Relaxed point defects in Ba2CdZnTe4 (I-42m)

Each is one defect in a periodic cell, named by the atoms that it adds and removes. Nearby atoms may have rearranged, and its site needn't be the most stable one. Unless it was free, the lattice is the bulk crystal's, which may come from another functional.

One Te vacancy (Ba12Cd6Te23Zn6, charge +2), loosely relaxed in r2SCAN+rVV10:
47
Lattice="8.2155 -8.2155 0 4.1077 -4.1077 11.4324 -4.1077 -12.3232 3.8108" pbc="T T T"
Te 6.868 -9.554 2.049
Te 1.435 -6.775 2.032
Ba 0.105 -12.364 3.746
Zn 0.029 -16.381 3.8
Ba 4.063 -16.327 3.756
Cd 4.182 -12.277 3.779
Zn -0.033 -8.224 3.81
Ba 4.047 -8.184 3.828
Ba 0.039 -4.164 3.822
Zn 7.75 -8.661 4.347
Te 1.52 -17.843 5.585
Te 6.729 -15.057 5.65
Te -1.409 -14.912 5.619
Te 1.368 -9.703 5.604
Te 2.728 -13.704 5.814
Te 5.605 -10.816 5.775
Te 2.665 -5.546 5.817
Cd 0.021 -16.439 7.603
Zn 4.141 -12.278 7.635
Ba 8.224 -12.341 7.611
Ba 4.095 -8.213 7.609
Ba 4.064 -16.363 7.654
Ba 0.075 -12.364 7.658
Cd 0.035 -8.21 7.654
Te 5.565 -13.742 9.409
Te 2.702 -10.866 9.446
Te 5.624 -22.026 9.452
Te 2.612 -19.022 9.493
Te 6.767 -17.872 9.587
Te 1.45 -14.974 9.632
Te 6.797 -9.624 9.625
Te 9.692 -14.933 9.718
Cd 3.679 -4.554 11.012
Cd 4.139 -20.539 11.433
Zn -0.004 -16.414 11.41
Ba 4.154 -16.385 11.406
Zn 8.212 -16.418 11.425
Ba 0.063 -12.27 11.397
Ba 8.165 -12.227 11.445
Ba 4.196 -8.28 11.438
Cd 4.105 -12.362 11.476
Te 1.517 -17.903 13.146
Te 6.759 -23.116 13.187
Te 9.693 -17.842 13.19
Te 6.807 -14.95 13.225
Te 5.57 -19.056 13.402
Te 2.623 -13.8 13.519

One Te vacancy (Ba12Cd6Te23Zn6, charge -2), loosely relaxed in r2SCAN+rVV10:
47
Lattice="8.2155 -8.2155 0 4.1077 -4.1077 11.4324 -4.1077 -12.3232 3.8108" pbc="T T T"
Te 5.572 -5.574 1.769
Te 6.867 -9.57 1.978
Te 1.435 -6.764 2.023
Ba 4.07 -16.485 3.759
Ba -0.004 -12.367 3.752
Cd 4.085 -12.38 3.816
Ba 8.156 -12.257 3.801
Ba 4.193 -8.279 3.809
Zn -0.031 -8.221 3.763
Cd 4.097 -4.164 3.804
Cd -3.42 -11.784 4.408
Te 6.722 -15.053 5.604
Te -1.444 -14.978 5.622
Te 1.368 -9.715 5.562
Te 9.635 -9.726 5.622
Te 6.675 -6.755 5.741
Te 2.612 -13.794 5.837
Te 2.628 -5.571 5.817
Te 5.499 -10.912 5.865
Zn 4.487 -19.998 7.396
Ba 4.132 -16.617 7.594
Zn 4.059 -12.364 7.641
Ba -0.201 -12.304 7.579
Ba 8.268 -12.293 7.645
Cd -0.027 -8.274 7.618
Cd 8.169 -8.281 7.58
Ba 4.119 -8.175 7.655
Zn 4.081 -4.122 7.681
Te 5.55 -13.825 9.354
Te 2.62 -10.894 9.412
Te 5.521 -5.547 9.42
Te 10.881 -10.906 9.468
Te 6.728 -17.925 9.647
Te 1.405 -14.997 9.591
Te 9.608 -15.021 9.589
Te 6.746 -9.675 9.676
Ba 3.989 -16.493 11.401
Zn 8.165 -16.453 11.411
Ba -0.057 -12.439 11.399
Cd 4.115 -12.377 11.415
Ba 8.318 -12.361 11.423
Zn 8.205 -8.212 11.414
Ba 4.063 -8.109 11.431
Te 9.637 -17.898 13.18
Te 6.752 -15.01 13.229
Te 5.522 -19.111 13.417
Te 2.637 -13.795 13.434

One Te vacancy (Ba12Cd6Te23Zn6, charge +1, atomic moments summing to 0.4 μB), loosely relaxed in r2SCAN+rVV10:
47
Lattice="8.2155 -8.2155 0 4.1077 -4.1077 11.4324 -4.1077 -12.3232 3.8108" pbc="T T T"
Te 6.856 -9.567 2.049
Te 1.444 -6.76 2.036
Ba 4.079 -16.342 3.741
Zn 0.03 -16.384 3.803
Ba 0.089 -12.341 3.758
Cd 4.181 -12.257 3.775
Zn -0.026 -8.226 3.792
Ba 4.059 -8.197 3.809
Ba 0.024 -4.149 3.812
Zn 7.659 -8.765 4.407
Te 1.524 -17.843 5.586
Te 6.727 -15.043 5.607
Te -1.407 -14.917 5.628
Te 1.384 -9.705 5.59
Te 2.732 -13.699 5.8
Te 5.614 -10.803 5.785
Te 2.665 -5.553 5.812
Cd 0.028 -16.44 7.609
Ba 4.1 -16.352 7.639
Ba 0.071 -12.354 7.639
Ba 8.224 -12.382 7.618
Zn 4.157 -12.277 7.635
Cd 0.05 -8.174 7.639
Ba 4.067 -8.203 7.63
Te 5.573 -13.755 9.414
Te 2.7 -10.865 9.442
Te 5.62 -22.036 9.473
Te 2.616 -19.014 9.474
Te 6.762 -17.879 9.568
Te 1.453 -14.973 9.641
Te 6.792 -9.628 9.635
Te 9.712 -14.915 9.72
Cd 3.65 -4.556 11.001
Cd 4.137 -20.528 11.444
Zn 0.002 -16.424 11.42
Ba 4.159 -16.399 11.422
Zn 8.21 -16.42 11.416
Ba 0.074 -12.248 11.432
Ba 8.183 -12.238 11.448
Cd 4.119 -12.354 11.477
Ba 4.175 -8.252 11.46
Te 6.751 -23.104 13.154
Te 1.532 -17.909 13.155
Te 9.691 -17.842 13.197
Te 6.798 -14.951 13.214
Te 5.576 -19.044 13.426
Te 2.62 -13.807 13.499

One Te vacancy (Ba12Cd6Te23Zn6, charge -1, atomic moments summing to 0.4 μB), loosely relaxed in r2SCAN+rVV10:
47
Lattice="8.2155 -8.2155 0 4.1077 -4.1077 11.4324 -4.1077 -12.3232 3.8108" pbc="T T T"
Te 6.83 -9.598 2.023
Te 1.432 -6.765 1.982
Ba 4.08 -16.492 3.719
Ba -0.049 -12.351 3.721
Zn -0.037 -8.223 3.742
Cd 4.1 -12.361 3.765
Ba 8.165 -12.338 3.791
Ba 4.09 -8.283 3.802
Cd 4.099 -4.155 3.798
Cd 4.923 -19.797 5.16
Te 1.36 -9.721 5.546
Te 1.475 -17.887 5.576
Te 6.714 -15.059 5.587
Te -1.44 -14.961 5.616
Te 9.623 -9.705 5.571
Te 6.704 -6.793 5.652
Te 2.644 -13.788 5.794
Te 5.503 -10.905 5.821
Te 2.638 -5.569 5.801
Ba 4.115 -16.556 7.558
Ba -0.082 -12.328 7.572
Zn 4.076 -12.345 7.608
Ba 8.234 -12.307 7.601
Cd -0.014 -8.255 7.593
Cd 8.187 -8.279 7.624
Ba 4.121 -8.189 7.616
Zn 4.091 -20.473 7.708
Zn 4.078 -4.117 7.693
Te 5.545 -13.814 9.35
Te 2.643 -10.885 9.4
Te 10.863 -10.87 9.388
Te 5.534 -5.556 9.377
Te 6.723 -17.919 9.586
Te 1.416 -15.004 9.585
Te 9.621 -15.005 9.576
Te 6.749 -9.668 9.676
Ba 4.021 -16.485 11.392
Zn 8.181 -16.445 11.37
Ba -0.032 -12.387 11.375
Cd 4.122 -12.362 11.393
Ba 8.364 -12.328 11.401
Ba 4.096 -8.075 11.418
Te 9.65 -17.887 13.142
Te 6.763 -14.997 13.177
Te 5.533 -19.095 13.407
Te 2.643 -13.788 13.407
Zn 4.11 -20.519 15.217

One Ba vacancy (Ba11Cd6Te24Zn6, charge -2), relaxed in r2SCAN+rVV10:
47
Lattice="8.2155 -8.2155 0 4.1077 -4.1077 11.4324 -4.1077 -12.3232 3.8108" pbc="T T T"
Te 5.559 -5.583 1.712
Te 6.79 -9.647 2.002
Te 1.434 -6.784 1.993
Cd 4.139 -20.461 3.805
Cd 4.122 -12.446 3.808
Ba 0.009 -12.317 3.811
Zn -0.036 -8.22 3.793
Ba 4.111 -8.242 3.789
Ba 0.016 -4.095 3.793
Te -1.429 -14.997 5.637
Te 6.776 -14.978 5.57
Te 1.454 -9.654 5.593
Te 9.66 -9.668 5.637
Te 5.627 -19.156 5.844
Te 5.525 -10.872 5.807
Te 2.674 -5.565 5.8
Te 2.594 -13.695 5.853
Ba 4.104 -16.43 7.24
Zn 4.157 -20.554 7.608
Cd 0.079 -16.489 7.599
Cd 8.192 -16.423 7.6
Ba 8.196 -12.368 7.601
Zn 4.042 -12.276 7.613
Ba 4.111 -8.219 7.6
Zn 4.047 -4.094 7.629
Ba 0.005 -12.332 7.743
Te 5.519 -13.801 9.323
Te 2.686 -19.08 9.368
Te 10.812 -10.93 9.44
Te 5.543 -5.552 9.374
Te 2.671 -10.859 9.493
Te 9.661 -14.981 9.621
Te 6.747 -9.651 9.611
Te 6.803 -17.892 9.656
Te 1.398 -14.969 9.671
Cd 4.123 -20.489 11.442
Ba 4.11 -16.451 11.35
Zn 8.265 -16.44 11.428
Cd 4.114 -12.42 11.435
Ba 8.197 -12.333 11.398
Ba 4.139 -8.191 11.425
Ba 8.211 -20.54 11.816
Te 9.739 -17.829 13.199
Te 6.796 -15.006 13.229
Te 5.528 -19.07 13.48
Te 2.667 -13.797 13.469
Zn 4.12 -20.54 15.232

One Cd vacancy (Ba12Cd5Te24Zn6, charge -2), loosely relaxed in r2SCAN+rVV10:
47
Lattice="8.2155 -8.2155 0 4.1077 -4.1077 11.4324 -4.1077 -12.3232 3.8108" pbc="T T T"
Zn 4.095 -4.095 0.041
Te 5.55 -5.549 1.822
Te 1.463 -6.736 2.014
Te 6.749 -9.68 2.063
Ba 4.112 -16.652 3.805
Cd 4.11 -12.355 3.791
Ba -0.197 -12.306 3.808
Ba 8.186 -12.29 3.812
Ba 4.133 -8.267 3.81
Zn 0.004 -8.197 3.773
Te 6.768 -14.979 5.583
Te 1.452 -9.67 5.551
Te 9.636 -9.636 5.551
Te -1.442 -14.981 5.679
Te 2.652 -13.779 5.815
Te 2.658 -5.562 5.827
Te 5.587 -19.052 5.895
Te 5.51 -10.897 5.864
Zn 4.101 -20.524 7.503
Ba 4.134 -16.424 7.63
Ba 0.004 -12.314 7.643
Zn 4.082 -12.336 7.639
Ba 8.239 -12.293 7.603
Cd -0.015 -8.261 7.575
Ba 4.163 -8.176 7.599
Cd 0.019 -16.443 7.671
Zn 4.101 -4.107 7.688
Te 5.556 -5.564 9.35
Te 2.691 -19.115 9.386
Te 5.579 -13.768 9.406
Te 10.864 -10.863 9.355
Te 2.674 -10.846 9.44
Te 9.638 -14.996 9.583
Te 6.786 -17.852 9.673
Te 1.447 -14.973 9.65
Te 6.772 -9.654 9.687
Ba 8.169 -20.549 11.42
Ba 4.078 -16.506 11.428
Zn 8.213 -16.411 11.443
Cd 4.173 -12.288 11.415
Ba 8.419 -12.321 11.432
Ba 4.099 -8.031 11.446
Cd 4.127 -20.554 11.46
Te 9.662 -17.898 13.197
Te 6.752 -14.983 13.236
Te 2.684 -13.748 13.382
Te 5.54 -19.08 13.507

One Cd vacancy (Ba12Cd5Te24Zn6, charge -1, atomic moments summing to 0.6 μB), loosely relaxed in r2SCAN+rVV10:
47
Lattice="8.2155 -8.2155 0 4.1077 -4.1077 11.4324 -4.1077 -12.3232 3.8108" pbc="T T T"
Zn 4.093 -4.092 0.047
Te 6.834 -9.597 2.035
Te 1.46 -6.743 2.004
Ba 4.101 -16.605 3.789
Cd 4.09 -12.376 3.787
Ba -0.182 -12.327 3.799
Ba 8.196 -12.327 3.828
Zn -0.004 -8.199 3.764
Ba 4.115 -8.238 3.818
Cd 4.124 -4.123 3.862
Te 1.412 -9.685 5.547
Te 1.443 -17.867 5.63
Te 6.759 -15.018 5.592
Te 9.646 -9.655 5.576
Te -1.44 -14.982 5.685
Te 2.648 -13.779 5.816
Te 5.51 -10.903 5.822
Te 2.653 -5.564 5.829
Te 5.493 -19.13 5.864
Zn 4.1 -20.527 7.63
Ba 4.105 -16.42 7.641
Ba 0.017 -12.331 7.635
Zn 4.084 -12.334 7.634
Ba 8.238 -12.291 7.606
Cd 0.012 -8.242 7.59
Ba 4.16 -8.19 7.616
Zn 4.096 -4.103 7.699
Te 5.556 -5.56 9.347
Te 2.682 -19.105 9.42
Te 5.577 -13.769 9.39
Te 2.685 -10.848 9.433
Te 6.784 -17.855 9.645
Te 9.65 -14.987 9.589
Te 1.438 -14.976 9.653
Te 6.775 -9.647 9.683
Ba 8.177 -20.546 11.429
Ba 4.092 -16.481 11.422
Zn 8.223 -16.405 11.424
Cd 4.172 -12.3 11.403
Ba 8.382 -12.306 11.413
Ba 4.123 -8.052 11.416
Cd 4.133 -20.554 11.472
Te 6.764 -23.185 13.182
Te 9.673 -17.868 13.186
Te 6.793 -14.969 13.228
Te 2.679 -13.743 13.378
Te 5.546 -19.079 13.507

One Zn vacancy (Ba12Cd6Te24Zn5, charge -2), relaxed in r2SCAN+rVV10:
47
Lattice="8.2155 -8.2155 0 4.1077 -4.1077 11.4324 -4.1077 -12.3232 3.8108" pbc="T T T"
Te 5.553 -5.565 1.748
Te 6.656 -9.779 1.845
Te 1.45 -6.736 2.043
Ba 4.15 -16.434 3.806
Cd 4.111 -12.353 3.846
Ba 0.006 -12.266 3.818
Ba 8.21 -12.117 3.814
Zn 0.009 -8.19 3.813
Ba 4.298 -8.238 3.801
Cd 4.112 -20.539 3.97
Te -1.439 -14.987 5.596
Te 6.799 -14.924 5.596
Te 1.509 -9.638 5.557
Te 5.659 -18.975 5.675
Te 9.744 -9.746 5.77
Te 2.667 -5.55 5.803
Te 2.63 -13.778 5.861
Te 5.534 -10.876 5.871
Ba 4.125 -16.6 7.615
Cd 0.023 -16.443 7.606
Ba -0.188 -12.329 7.633
Zn 4.071 -12.337 7.628
Ba 8.272 -12.336 7.628
Cd 0.004 -8.249 7.575
Ba 4.118 -8.142 7.644
Te 5.534 -13.809 9.371
Te 2.63 -10.88 9.401
Te 5.517 -5.518 9.489
Te 2.585 -19.008 9.591
Te 1.445 -14.974 9.623
Te 9.617 -15.018 9.588
Te 6.761 -9.662 9.621
Te 6.767 -17.873 9.655
Cd 4.115 -20.541 11.359
Ba 4.05 -16.457 11.445
Zn -0.01 -16.416 11.44
Zn 8.207 -16.418 11.446
Ba -0.005 -12.366 11.434
Ba 8.19 -12.357 11.423
Cd 4.149 -12.302 11.4
Ba 4.067 -8.25 11.427
Zn 8.201 -8.219 11.393
Te 9.643 -17.897 13.222
Te 6.802 -23.223 13.318
Te 6.757 -14.997 13.261
Te 2.702 -13.724 13.39
Te 5.534 -19.085 13.455

One interstitial Te atom (Ba12Cd6Te25Zn6, charge -2), loosely relaxed in r2SCAN+rVV10:
49
Lattice="8.2155 -8.2155 0 4.1077 -4.1077 11.4324 -4.1077 -12.3232 3.8108" pbc="T T T"
Te 5.885 -5.889 1.528
Te 1.514 -1.924 1.768
Te 1.342 -6.711 2.029
Te 6.463 -9.635 2.115
Ba 4.179 -16.395 3.814
Cd 4.195 -12.167 3.804
Zn -0.042 -8.207 3.849
Ba 3.963 -8.138 3.849
Zn 8.092 -8.122 3.806
Cd 3.924 -20.336 3.927
Ba -0.154 -12.396 3.862
Ba 8.138 -12.232 3.881
Cd 4.703 -4.705 4.324
Te 6.756 -14.922 5.64
Te 1.382 -9.71 5.616
Te 6.658 -6.696 5.629
Te 9.542 -9.592 5.659
Te -0.358 -15.729 5.772
Te 2.767 -13.654 5.771
Te 5.543 -10.754 5.921
Te 2.482 -5.589 5.897
Te 5.538 -18.903 5.994
Cd 8.174 -16.47 7.622
Ba 4.015 -16.316 7.643
Ba -0.083 -12.563 7.588
Zn 4.117 -12.274 7.63
Ba 4.04 -8.138 7.633
Zn 4.011 -4.067 7.561
Ba 8.155 -12.31 7.663
Cd 8.102 -8.134 7.675
Te 10.82 -10.839 9.323
Te 5.508 -13.751 9.446
Te 2.573 -10.888 9.376
Te 5.416 -5.488 9.359
Te 6.688 -17.862 9.622
Te 6.683 -9.699 9.64
Te 9.538 -14.993 9.691
Te 1.487 -14.849 9.811
Zn 8.595 -8.627 11.108
Ba 8.129 -20.468 11.439
Cd 4.015 -12.301 11.446
Ba 3.971 -8.279 11.384
Ba 4.041 -16.473 11.461
Zn 8.075 -16.435 11.465
Ba 8.106 -12.369 11.457
Te 9.613 -17.854 13.207
Te 6.645 -14.988 13.291
Te 5.587 -19.036 13.425
Te 2.634 -13.758 13.491

One interstitial Ba atom (Ba13Cd6Te24Zn6, charge +2), loosely relaxed in r2SCAN+rVV10:
49
Lattice="8.2155 -8.2155 0 4.1077 -4.1077 11.4324 -4.1077 -12.3232 3.8108" pbc="T T T"
Cd 8.245 -8.251 0.146
Zn 3.933 -4.3 0.372
Te 1.476 -6.76 2.042
Te 6.761 -9.703 2.195
Zn 0.065 -8.208 3.836
Ba 4.163 -16.469 3.882
Ba -0.033 -12.348 3.87
Ba 4.166 -7.992 3.911
Ba 0.205 -4.116 3.933
Ba 4.32 -11.944 3.986
Te 1.578 -9.686 5.545
Te 6.869 -14.957 5.639
Te 1.55 -17.882 5.718
Te -1.425 -14.936 5.769
Te 5.598 -19.097 5.912
Te 2.758 -5.512 5.924
Te 2.669 -13.847 6.024
Te 5.914 -10.609 6.29
Cd 8.112 -8.429 7.557
Cd 0.16 -8.199 7.614
Zn 4.166 -20.525 7.707
Cd 0.1 -16.402 7.701
Ba 4.247 -16.383 7.708
Ba 0.123 -12.284 7.674
Zn 4.223 -12.286 7.665
Ba 8.354 -12.336 7.727
Ba 4.201 -8.156 7.708
Te 5.677 -21.97 9.435
Te 5.637 -13.747 9.418
Te 2.746 -10.849 9.44
Te 2.749 -19.038 9.481
Te 9.868 -14.855 9.56
Te 6.84 -17.857 9.691
Te 1.486 -14.975 9.688
Te 6.817 -9.658 9.84
Zn 8.456 -16.186 11.141
Ba 3.952 -16.419 11.433
Ba 0.093 -12.477 11.441
Cd 4.167 -12.345 11.422
Zn 0.07 -16.387 11.536
Ba 8.337 -12.26 11.484
Ba 4.186 -8.199 11.506
Cd 7.045 -17.597 12.75
Te 6.625 -14.824 12.989
Te 9.81 -18.021 13.094
Te 1.473 -17.859 13.335
Te 6.856 -23.195 13.364
Te 2.718 -13.755 13.497
Te 5.3 -19.377 13.569

One interstitial Cd atom (Ba12Cd7Te24Zn6, charge +2), loosely relaxed in r2SCAN+rVV10:
49
Lattice="8.2155 -8.2155 0 4.1077 -4.1077 11.4324 -4.1077 -12.3232 3.8108" pbc="T T T"
Te 5.524 -5.595 1.745
Te 6.559 -9.901 1.774
Te 2.727 -2.789 1.829
Te 1.431 -6.839 2.011
Cd 8.963 -9.257 2.87
Ba 4.042 -16.477 3.762
Ba -0.022 -12.379 3.782
Cd 4.139 -12.353 3.796
Zn -0.031 -8.285 3.769
Ba 4.167 -8.269 3.789
Ba -0.085 -4.326 3.82
Cd 4.144 -4.22 3.869
Te 1.475 -9.722 5.509
Te 6.709 -15.091 5.594
Te 9.702 -9.744 5.634
Te 5.568 -19.013 5.823
Te 2.665 -13.782 5.762
Te 5.566 -10.899 5.808
Te 2.637 -5.61 5.83
Cd 0.064 -8.276 7.501
Ba 4.004 -16.318 7.586
Ba 8.157 -12.464 7.611
Ba 0.186 -12.368 7.59
Zn 4.108 -12.332 7.588
Ba 4.046 -8.264 7.613
Cd 8.119 -8.259 7.643
Zn 4.067 -4.153 7.641
Zn 4.966 -19.539 8.64
Te 5.502 -13.815 9.397
Te 2.676 -10.926 9.439
Te 10.801 -10.893 9.389
Te 5.503 -5.594 9.437
Te 2.595 -18.989 9.511
Te 6.794 -17.877 9.542
Te 9.577 -15.091 9.607
Te 6.714 -9.728 9.577
Te 1.407 -15.014 9.659
Zn 8.286 -8.373 11.265
Ba 4.084 -16.429 11.445
Ba 0.018 -12.351 11.424
Cd 12.194 -12.357 11.363
Ba 8.112 -12.345 11.392
Ba 4.111 -8.335 11.406
Cd 4.085 -12.404 11.456
Zn 8.287 -16.354 11.562
Te 9.633 -17.968 13.204
Te 6.732 -15.021 13.262
Te 5.522 -19.122 13.384
Te 2.606 -13.829 13.448

One interstitial Cd atom (Ba12Cd7Te24Zn6, charge +1, atomic moments summing to 0.5 μB), loosely relaxed in r2SCAN+rVV10:
49
Lattice="8.2155 -8.2155 0 4.1077 -4.1077 11.4324 -4.1077 -12.3232 3.8108" pbc="T T T"
Te 6.549 -9.91 1.727
Te 5.523 -5.609 1.766
Te 2.698 -2.769 1.811
Te 1.433 -6.831 2.024
Cd 8.914 -9.233 2.921
Ba 4.04 -16.498 3.773
Ba -0.032 -12.368 3.782
Cd 4.131 -12.347 3.798
Zn -0.033 -8.291 3.771
Ba 4.176 -8.296 3.776
Ba -0.081 -4.28 3.82
Cd 4.134 -4.193 3.853
Te 1.472 -9.727 5.516
Te 6.717 -15.077 5.581
Te 9.726 -9.761 5.736
Te 5.583 -19.014 5.796
Te 2.651 -13.793 5.757
Te 5.564 -10.905 5.826
Te 2.636 -5.613 5.812
Cd 0.067 -8.262 7.511
Ba 4.024 -16.335 7.582
Ba 8.168 -12.476 7.595
Ba 0.152 -12.373 7.598
Zn 4.093 -12.357 7.59
Ba 4.047 -8.248 7.612
Zn 4.076 -4.159 7.631
Cd 8.151 -8.235 7.667
Zn 4.987 -19.572 8.64
Te 10.792 -10.892 9.342
Te 5.515 -13.816 9.4
Te 2.661 -10.926 9.412
Te 5.517 -5.605 9.433
Te 2.602 -19.006 9.482
Te 6.787 -17.878 9.558
Te 9.582 -15.08 9.622
Te 6.714 -9.745 9.556
Te 1.418 -15.013 9.66
Zn 8.259 -8.366 11.285
Ba 4.086 -16.451 11.449
Cd 4.08 -12.39 11.448
Ba 0.03 -12.341 11.423
Ba 8.116 -12.332 11.39
Cd 12.214 -12.309 11.35
Ba 4.105 -8.354 11.403
Zn 8.269 -16.386 11.547
Te 9.636 -17.971 13.215
Te 6.733 -15.017 13.251
Te 5.537 -19.099 13.425
Te 2.609 -13.83 13.436

One interstitial Zn atom (Ba12Cd6Te24Zn7, charge +2), relaxed in r2SCAN+rVV10:
49
Lattice="8.2155 -8.2155 0 4.1077 -4.1077 11.4324 -4.1077 -12.3232 3.8108" pbc="T T T"
Cd 0.007 -0.035 0.021
Te 1.484 -6.726 1.949
Te 6.775 -9.669 2.03
Cd 3.38 -12.982 3.103
Zn 0.118 -8.278 3.619
Ba 4.155 -16.596 3.803
Ba -0.135 -12.239 3.802
Ba 4.115 -8.239 3.788
Zn 8.208 -8.219 3.809
Ba 0.112 -4.067 3.789
Zn 0.012 -16.427 3.896
Zn 5.151 -13.229 5.479
Te 1.488 -17.876 5.619
Te 6.903 -15.079 5.581
Te 1.436 -9.623 5.556
Te -1.375 -14.934 5.66
Te 5.55 -19.092 5.849
Te 2.657 -13.778 5.802
Te 2.707 -5.525 5.818
Te 5.662 -10.773 5.878
Ba 4.14 -16.461 7.637
Cd 0.071 -16.428 7.646
Ba 0.02 -12.275 7.625
Ba 8.345 -12.29 7.632
Cd 8.242 -8.243 7.578
Ba 4.131 -8.127 7.623
Cd 0.153 -8.296 7.733
Zn 4.234 -12.094 7.813
Te 5.624 -13.751 9.345
Te 5.606 -21.958 9.386
Te 2.674 -19.097 9.43
Te 2.67 -10.774 9.44
Te 1.485 -14.931 9.614
Te 6.782 -17.841 9.66
Te 9.704 -14.926 9.653
Te 6.845 -9.586 9.652
Zn 0.04 -16.385 11.403
Ba 4.094 -16.442 11.407
Zn 8.253 -16.361 11.402
Ba 0.002 -12.311 11.422
Cd 4.177 -12.309 11.367
Ba 8.295 -12.245 11.414
Ba 4.191 -8.145 11.427
Te 6.716 -14.859 13.141
Te 6.824 -23.185 13.24
Te 9.764 -17.894 13.168
Te 1.462 -17.845 13.201
Te 2.684 -13.741 13.354
Te 5.53 -19.078 13.517

One interstitial Zn atom (Ba12Cd6Te24Zn7, charge +1, atomic moments summing to 0.5 μB), loosely relaxed in r2SCAN+rVV10:
49
Lattice="8.2155 -8.2155 0 4.1077 -4.1077 11.4324 -4.1077 -12.3232 3.8108" pbc="T T T"
Te 6.781 -9.66 2.01
Te 1.497 -6.728 1.996
Cd 3.633 -12.912 3.049
Zn 0.066 -8.224 3.687
Ba 4.165 -16.485 3.818
Cd -4.064 -12.336 3.828
Ba -0.039 -12.26 3.826
Ba 4.136 -8.28 3.808
Ba 0.007 -4.081 3.767
Zn 0.048 -16.398 3.901
Zn 4.983 -13.161 5.251
Te 1.502 -17.88 5.621
Te 6.84 -15.008 5.619
Te 1.431 -9.608 5.566
Te -1.386 -14.937 5.676
Te 5.56 -19.076 5.842
Te 2.686 -5.537 5.815
Te 5.658 -10.764 5.941
Te 2.554 -13.853 6.033
Zn 4.102 -20.531 7.611
Cd 0.066 -16.44 7.646
Ba 8.308 -12.293 7.632
Ba 4.123 -8.154 7.624
Ba 4.138 -16.456 7.662
Ba -0.003 -12.264 7.659
Zn 4.117 -12.24 7.722
Cd 0.117 -8.277 7.721
Te 5.582 -21.979 9.378
Te 2.679 -19.101 9.442
Te 5.602 -13.742 9.381
Te 2.693 -10.819 9.417
Te 9.716 -14.923 9.628
Te 6.778 -17.861 9.657
Te 1.46 -14.967 9.659
Te 6.878 -9.569 9.666
Cd 4.167 -20.548 11.407
Zn 0.014 -16.401 11.423
Ba 4.106 -16.42 11.42
Zn 8.267 -16.374 11.356
Ba 0.004 -12.363 11.404
Cd 4.166 -12.298 11.403
Ba 8.283 -12.247 11.422
Ba 4.25 -8.139 11.413
Te 9.852 -17.971 12.887
Te 6.734 -14.864 13.107
Te 1.479 -17.843 13.204
Te 6.821 -23.177 13.267
Te 2.681 -13.744 13.41
Te 5.61 -19.044 13.529

Te in place of one Ba atom (Ba11Cd6Te25Zn6, charge +2), relaxed in r2SCAN+rVV10:
48
Lattice="8.2155 -8.2155 0 4.1077 -4.1077 11.4324 -4.1077 -12.3232 3.8108" pbc="T T T"
Zn 4.14 -4.162 0.018
Te 2.699 -2.702 1.822
Te 5.472 -13.604 2.009
Te 6.744 -9.75 1.983
Te 1.476 -6.748 1.977
Te 4.74 -16.031 3.473
Ba -0.053 -12.38 3.821
Ba 4.157 -8.227 3.79
Zn 8.198 -8.244 3.782
Cd 4.184 -4.233 3.754
Ba 0.107 -4.008 3.836
Cd 3.913 -12.121 3.939
Zn 0.28 -8.171 3.863
Te 1.508 -17.929 5.53
Te 7.09 -14.937 5.609
Te 1.511 -9.75 5.601
Te 9.62 -9.647 5.637
Te 5.526 -19.178 5.764
Te 2.63 -13.781 5.796
Te 2.643 -5.601 5.829
Te 5.555 -10.872 5.862
Ba 4.166 -16.439 7.274
Zn 4.05 -12.325 7.623
Ba 4.133 -8.249 7.623
Cd 8.168 -8.21 7.631
Ba -0.034 -12.405 7.655
Ba 8.194 -12.304 7.667
Cd 0.118 -8.342 7.673
Zn 4.02 -4.099 7.658
Te 2.671 -19.093 9.36
Te 5.466 -13.834 9.381
Te 5.535 -5.569 9.376
Te 2.603 -10.886 9.463
Te 10.852 -10.918 9.45
Te 6.732 -17.913 9.596
Te 6.761 -9.677 9.639
Te 1.326 -15.024 9.664
Te 9.624 -15.022 9.701
Ba 4.04 -16.533 11.29
Zn 7.975 -16.352 11.35
Cd 12.292 -12.355 11.409
Cd 4.154 -12.261 11.379
Ba 8.198 -12.321 11.439
Ba 4.15 -8.24 11.416
Ba 8.099 -20.555 11.529
Te 6.61 -14.964 13.21
Te 5.488 -19.113 13.486
Te 2.603 -13.566 13.658

Te in place of one Ba atom (Ba11Cd6Te25Zn6, charge -2), loosely relaxed in r2SCAN+rVV10:
48
Lattice="8.2155 -8.2155 0 4.1077 -4.1077 11.4324 -4.1077 -12.3232 3.8108" pbc="T T T"
Te 2.638 -2.651 1.841
Te 6.815 -9.538 1.937
Te 1.528 -6.748 2.001
Cd 4.171 -20.096 3.817
Ba 8.188 -12.272 3.754
Ba 4.143 -8.324 3.776
Zn 0.071 -8.206 3.82
Cd 4.101 -12.484 3.851
Ba 0.004 -12.284 3.888
Zn 8.277 -8.297 3.877
Te 3.822 -16.95 4.064
Te 1.392 -17.761 5.234
Te 6.839 -14.99 5.56
Te 1.503 -9.653 5.619
Te 2.696 -5.601 5.645
Te 9.63 -9.747 5.693
Te 5.5 -10.88 5.836
Te 2.583 -13.683 5.935
Te 5.784 -19.277 6.1
Ba 4.184 -16.437 7.342
Ba 8.126 -12.467 7.53
Zn 4.01 -4.193 7.545
Cd 8.171 -16.492 7.616
Cd 0.12 -16.359 7.578
Ba 4.089 -8.158 7.595
Cd 8.148 -8.191 7.585
Zn 4.007 -12.241 7.672
Ba 0.083 -12.356 7.914
Te 10.66 -11.104 9.229
Te 2.651 -19.068 9.316
Te 5.506 -13.783 9.366
Te 9.623 -15.003 9.614
Te 2.68 -10.815 9.56
Te 6.674 -9.653 9.582
Te 6.794 -17.901 9.714
Te 1.403 -14.979 9.721
Zn 8.015 -8.056 11.266
Ba 4.073 -16.416 11.363
Ba 8.177 -12.395 11.354
Ba 4.096 -8.124 11.438
Zn 8.25 -16.452 11.46
Cd 4.139 -12.349 11.47
Ba 8.104 -20.559 11.971
Te 1.379 -17.79 13.248
Te 9.737 -17.823 13.226
Te 6.787 -15.017 13.257
Te 5.372 -18.973 13.378
Te 2.716 -13.74 13.509
